Relaxed structures: P63mc MoN(10-10) on Pnma SrZrO3(010)

1 cell of MoN(10-10) on 1 of SrZrO3(010), with [1-210] along [001]; the film is strained by +3.4% and +0.9% in the plane and −1.6% along its normal. The learned potential PET-MAD placed the film on the substrate, for up to three pairs of terminations. DFT then relaxed up to 6 Å on each side of the interface, with the rest of the substrate held and the rest of the film rigid, and the same atoms of each slab alone.

The interface (24 Mo, 24 N, 30 O, 10 Sr and 10 Zr atoms), relaxed in r2SCAN+rVV10:
98
Lattice="5.782 0 0 0 5.8258 0 0 0 48" pbc="T T F"
O 3.272 2.736 7.128
O 5.402 5.648 7.126
Sr 3.007 0.238 7.271
Sr 5.671 3.154 7.276
O 1.163 1.737 8.874
O 1.73 4.651 8.873
Zr 0.014 0.02 9.127
Zr 2.879 2.931 9.128
O 4.058 1.171 9.428
O 4.616 4.085 9.429
O 0.414 0.118 11.224
Sr 5.761 2.729 11.239
O 2.478 3.032 11.224
Sr 2.914 5.641 11.238
O 4.118 1.238 12.949
O 4.555 4.151 12.949
Zr 0 0 13.262
Zr 2.891 2.913 13.262
O 1.227 1.675 13.575
O 1.664 4.588 13.575
Sr 2.855 0.178 15.313
O 3.312 2.806 15.313
Sr 0.036 3.091 15.313
O 5.361 5.718 15.313
O 1.227 1.675 17.051
O 1.664 4.588 17.051
Zr 0 0 17.364
Zr 2.891 2.913 17.364
O 4.118 1.238 17.677
O 4.555 4.151 17.677
O 0.42 0.107 19.415
Sr 5.746 2.735 19.415
O 2.47 3.02 19.415
Sr 2.927 5.648 19.415
O 4.581 4.147 21.117
O 4.171 1.286 21.444
Zr 2.848 2.952 21.481
O 1.772 4.696 21.491
Zr 0.039 5.761 21.47
O 1.247 1.685 21.754
Sr 2.861 0.058 23.425
Sr 5.662 2.876 23.447
O 3.049 3.39 23.549
O 5.71 5.343 23.544
O 4.307 1.434 24.938
O 1.415 1.486 24.893
Zr 5.75 0.125 25.557
Zr 2.852 2.793 25.556
O 1.455 4.386 26.367
O 4.349 4.362 26.394
N 0.02 1.361 27.364
N 2.909 1.568 27.365
Mo 1.576 0.025 28.177
Mo 4.213 0.028 28.189
Mo 1.32 2.9 28.188
Mo 4.468 2.907 28.175
N 2.894 4.282 28.814
N 0.006 4.472 28.813
N 4.362 1.432 29.709
N 1.472 1.498 29.706
Mo 2.85 0.013 30.453
Mo 2.99 2.936 30.504
Mo 5.74 2.915 30.456
Mo 0.101 5.818 30.502
N 1.475 4.334 31.316
N 4.366 4.425 31.311
N 2.9 1.359 32.139
N 0.012 1.57 32.14
Mo 4.21 2.937 32.94
Mo 4.48 0.019 32.963
Mo 1.597 2.909 32.967
Mo 1.313 5.823 32.955
N 5.768 4.256 33.76
N 2.889 4.499 33.756
N 1.45 1.396 34.612
N 4.338 1.534 34.606
Mo 2.793 2.935 35.297
Mo 5.675 5.817 35.29
Mo 2.976 0.026 35.501
Mo 0.085 2.906 35.515
N 4.333 4.321 36.219
N 1.442 4.436 36.217
N 0.008 1.375 37.066
N 2.9 1.555 37.066
Mo 4.245 0.021 37.848
Mo 1.544 0.045 37.873
Mo 1.357 2.904 37.851
Mo 4.438 2.879 37.88
N 2.895 4.3 38.609
N 0.004 4.452 38.61
N 1.461 1.497 39.748
N 4.353 1.443 39.757
Mo 5.756 3.002 40.116
Mo 2.865 5.756 40.11
Mo 2.963 3.073 40.196
Mo 0.079 5.69 40.19
N 1.47 4.345 40.889
N 4.36 4.419 40.888

The strained slab of P63mc MoN(10-10) alone (24 Mo and 24 N atoms), relaxed in r2SCAN+rVV10:
48
Lattice="5.782 0 0 0 5.8258 0 0 0 26.88" pbc="T T F"
N 0.056 1.416 6.739
N 2.948 1.509 6.74
Mo 1.59 0.1 7.491
Mo 4.285 0.113 7.484
Mo 1.393 2.81 7.481
Mo 4.48 2.824 7.492
N 2.942 4.311 7.878
N 0.052 4.439 7.874
N 1.515 1.475 9.026
N 4.405 1.45 9.029
Mo 0.049 2.926 9.729
Mo 2.936 5.824 9.729
Mo 2.973 2.946 9.766
Mo 0.085 5.804 9.765
N 1.516 4.352 10.569
N 4.408 4.4 10.564
N 2.946 1.359 11.398
N 0.058 1.565 11.398
Mo 4.524 0.017 12.223
Mo 1.641 2.906 12.227
Mo 4.253 2.934 12.2
Mo 1.356 5.82 12.215
N 0.03 4.254 13.02
N 2.932 4.496 13.016
N 1.494 1.393 13.872
N 4.382 1.532 13.866
Mo 2.837 2.932 14.558
Mo 5.719 5.814 14.55
Mo 3.02 0.024 14.761
Mo 0.128 2.903 14.775
N 4.376 4.319 15.479
N 1.486 4.433 15.477
N 0.052 1.372 16.326
N 2.943 1.552 16.326
Mo 1.587 0.042 17.133
Mo 4.289 0.018 17.108
Mo 1.401 2.902 17.111
Mo 4.482 2.877 17.14
N 2.939 4.297 17.869
N 0.048 4.45 17.87
N 4.397 1.44 19.017
N 1.504 1.494 19.008
Mo 0.018 2.999 19.376
Mo 0.122 5.688 19.45
Mo 2.909 5.754 19.37
Mo 3.007 3.07 19.456
N 1.514 4.342 20.149
N 4.403 4.416 20.148

The interface (24 Mo, 24 N, 30 O, 10 Sr and 10 Zr atoms), relaxed in r2SCAN+rVV10:
98
Lattice="5.782 0 0 0 5.8258 0 0 0 48" pbc="T T F"
O 3.272 2.736 7.13
O 5.402 5.648 7.129
Sr 3.007 0.238 7.274
Sr 5.671 3.154 7.278
O 1.163 1.737 8.876
O 1.73 4.651 8.875
Zr 0.014 0.02 9.13
Zr 2.879 2.931 9.13
O 4.058 1.171 9.431
O 4.616 4.085 9.432
O 0.414 0.118 11.226
Sr 5.761 2.729 11.241
O 2.478 3.032 11.227
Sr 2.914 5.641 11.24
O 4.118 1.238 12.952
O 4.555 4.151 12.952
Zr 0 0 13.265
Zr 2.891 2.913 13.265
O 1.227 1.675 13.578
O 1.664 4.588 13.578
Sr 2.855 0.178 15.316
O 3.312 2.806 15.316
Sr 0.036 3.091 15.316
O 5.361 5.718 15.316
O 1.227 1.675 17.053
O 1.664 4.588 17.053
Zr 0 0 17.366
Zr 2.891 2.913 17.366
O 4.118 1.238 17.679
O 4.555 4.151 17.679
O 0.42 0.107 19.417
Sr 5.746 2.735 19.417
O 2.47 3.02 19.417
Sr 2.927 5.648 19.417
O 4.095 1.235 21.118
O 4.503 4.199 21.445
Zr 0.044 0.039 21.482
O 1.123 1.782 21.495
Zr 2.853 2.848 21.472
O 1.645 4.596 21.756
Sr 0.024 2.971 23.426
Sr 3.009 5.789 23.449
O 2.979 2.43 23.546
O 5.634 0.477 23.55
O 4.373 4.346 24.941
O 1.484 4.4 24.894
Zr 2.906 3.04 25.558
Zr 0.024 5.707 25.559
O 1.458 1.464 26.37
O 4.35 1.451 26.397
N 2.948 4.27 27.369
N 0.059 4.473 27.367
Mo 1.333 2.938 28.172
Mo 4.481 2.926 28.184
Mo 1.591 5.814 28.187
Mo 4.225 5.807 28.171
N 0.022 1.364 28.825
N 2.911 1.552 28.823
N 1.546 4.312 29.713
N 4.439 4.432 29.714
Mo 0.194 0.014 30.496
Mo 0.018 2.921 30.469
Mo 3.082 2.902 30.493
Mo 2.911 5.821 30.463
N 4.435 1.371 31.318
N 1.547 1.543 31.319
N 0.053 4.309 32.146
N 2.944 4.432 32.141
Mo 1.404 0.017 32.867
Mo 4.286 2.899 32.86
Mo 1.586 2.934 33.071
Mo 4.477 5.814 33.084
N 2.947 1.4 33.765
N 0.051 1.509 33.761
N 4.398 4.251 34.611
N 1.521 4.496 34.62
Mo 5.711 0.019 35.394
Mo 0.199 2.927 35.417
Mo 2.814 2.905 35.409
Mo 3.098 5.817 35.421
N 1.501 1.352 36.226
N 4.394 1.568 36.224
N 2.952 4.325 37.074
N 0.061 4.419 37.071
Mo 1.434 2.916 37.833
Mo 4.328 5.82 37.843
Mo 4.455 2.963 37.918
Mo 1.566 5.776 37.924
N 0.057 1.413 38.613
N 2.949 1.5 38.614
N 1.519 4.341 39.746
N 4.407 4.411 39.732
Mo 2.903 0.104 40.147
Mo 0.01 2.813 40.143
Mo 0.144 0.128 40.171
Mo 3.042 2.79 40.167
N 4.41 1.41 40.896
N 1.519 1.513 40.894

The strained slab of P63mc MoN(10-10) alone (24 Mo and 24 N atoms), relaxed in r2SCAN+rVV10:
48
Lattice="5.782 0 0 0 5.8258 0 0 0 26.88" pbc="T T F"
N 2.994 4.314 6.745
N 0.103 4.428 6.744
Mo 1.395 3.032 7.466
Mo 4.499 2.994 7.504
Mo 1.608 5.749 7.504
Mo 4.289 5.71 7.467
N 0.084 1.384 7.896
N 2.975 1.531 7.896
N 1.603 4.327 9.026
N 4.496 4.417 9.026
Mo 3.01 0.009 9.739
Mo 0.119 2.908 9.747
Mo 0.184 0.026 9.759
Mo 3.072 2.889 9.757
N 4.486 1.384 10.571
N 1.596 1.53 10.572
N 0.108 4.31 11.399
N 2.999 4.431 11.394
Mo 1.452 0.017 12.12
Mo 4.334 2.898 12.113
Mo 1.634 2.934 12.324
Mo 4.525 5.814 12.338
N 2.995 1.4 13.018
N 0.099 1.509 13.014
N 4.446 4.251 13.864
N 1.569 4.496 13.873
Mo 5.759 0.019 14.648
Mo 0.247 2.927 14.67
Mo 2.862 2.905 14.663
Mo 3.146 5.817 14.675
N 1.549 1.352 15.479
N 4.442 1.567 15.478
N 3 4.325 16.327
N 0.109 4.419 16.324
Mo 1.482 2.916 17.086
Mo 4.376 5.82 17.096
Mo 4.503 2.963 17.171
Mo 1.614 5.776 17.177
N 0.105 1.413 17.866
N 2.996 1.5 17.868
N 1.567 4.341 18.999
N 4.455 4.411 18.986
Mo 0.191 0.127 19.424
Mo 2.951 0.104 19.401
Mo 0.058 2.813 19.397
Mo 3.09 2.79 19.421
N 4.458 1.41 20.149
N 1.566 1.513 20.147

The interface (24 Mo, 24 N, 30 O, 10 Sr and 10 Zr atoms), relaxed in r2SCAN+rVV10:
98
Lattice="5.782 0 0 0 5.8258 0 0 0 48" pbc="T T F"
O 4.189 1.306 7.074
O 4.484 4.22 7.069
Zr 5.714 0.023 7.347
Zr 2.957 2.938 7.347
O 1.35 1.535 7.57
O 1.542 4.449 7.571
Sr 2.829 0.134 9.19
Sr 0.061 3.045 9.189
O 3.302 2.832 9.3
O 5.373 5.742 9.3
O 1.225 1.672 11.027
O 1.665 4.585 11.028
Zr 2.884 2.901 11.358
Zr 0.005 5.813 11.359
O 4.118 1.238 11.657
O 4.555 4.151 11.657
O 0.42 0.107 13.395
Sr 5.746 2.735 13.395
O 2.47 3.02 13.395
Sr 2.927 5.648 13.395
O 4.118 1.238 15.133
O 4.555 4.151 15.133
Zr 0 0 15.446
Zr 2.891 2.913 15.446
O 1.227 1.675 15.759
O 1.664 4.588 15.759
Sr 2.855 0.178 17.497
O 3.312 2.806 17.497
Sr 0.036 3.091 17.497
O 5.361 5.718 17.497
O 1.227 1.675 19.235
O 1.664 4.588 19.235
Zr 0 0 19.547
Zr 2.891 2.913 19.547
O 4.118 1.238 19.86
O 4.555 4.151 19.86
O 0.363 0.171 21.591
Sr 5.775 2.732 21.569
O 2.532 2.888 21.595
Sr 2.918 5.702 21.589
O 4.593 4.137 23.325
O 4.201 1.28 23.622
O 1.755 4.641 23.615
Zr 2.873 2.937 23.679
Zr 0.042 5.765 23.673
O 1.301 1.63 23.944
Sr 2.885 0.033 25.458
Sr 5.652 2.913 25.466
O 3.085 3.293 25.732
O 5.752 5.422 25.723
N 1.569 1.422 27.419
N 4.458 1.441 27.441
Mo 0.122 0.169 27.836
Mo 3.017 2.696 27.853
Mo 0.167 2.913 28.483
Mo 3.047 5.782 28.486
N 4.483 4.336 28.842
N 1.594 4.355 28.855
N 0.133 1.309 29.855
N 3.019 1.552 29.858
Mo 1.477 2.892 30.677
Mo 4.572 2.886 30.657
Mo 1.678 5.799 30.66
Mo 4.369 5.795 30.68
N 3.032 4.219 31.429
N 0.141 4.467 31.429
N 4.487 1.39 32.273
N 1.596 1.472 32.272
Mo 0.069 2.903 32.985
Mo 2.951 5.784 32.977
Mo 3.142 2.874 33.202
Mo 0.252 5.82 33.188
N 1.612 4.286 33.882
N 4.499 4.395 33.879
N 3.063 1.311 34.729
N 0.187 1.556 34.737
Mo 1.764 2.877 35.539
Mo 4.376 2.905 35.512
Mo 1.479 5.791 35.527
Mo 4.647 5.813 35.535
N 0.166 4.238 36.343
N 3.059 4.454 36.342
N 1.617 1.385 37.192
N 4.508 1.479 37.189
Mo 3.12 0.023 38.036
Mo 0.232 2.836 38.042
Mo 2.994 2.88 37.96
Mo 0.099 5.802 37.95
N 4.505 4.299 38.731
N 1.614 4.386 38.732
N 3.072 1.471 39.85
N 0.184 1.401 39.864
Mo 1.568 2.99 40.265
Mo 4.591 3.013 40.289
Mo 1.707 5.676 40.285
Mo 4.458 5.699 40.261
N 3.075 4.296 41.013
N 0.184 4.399 41.011
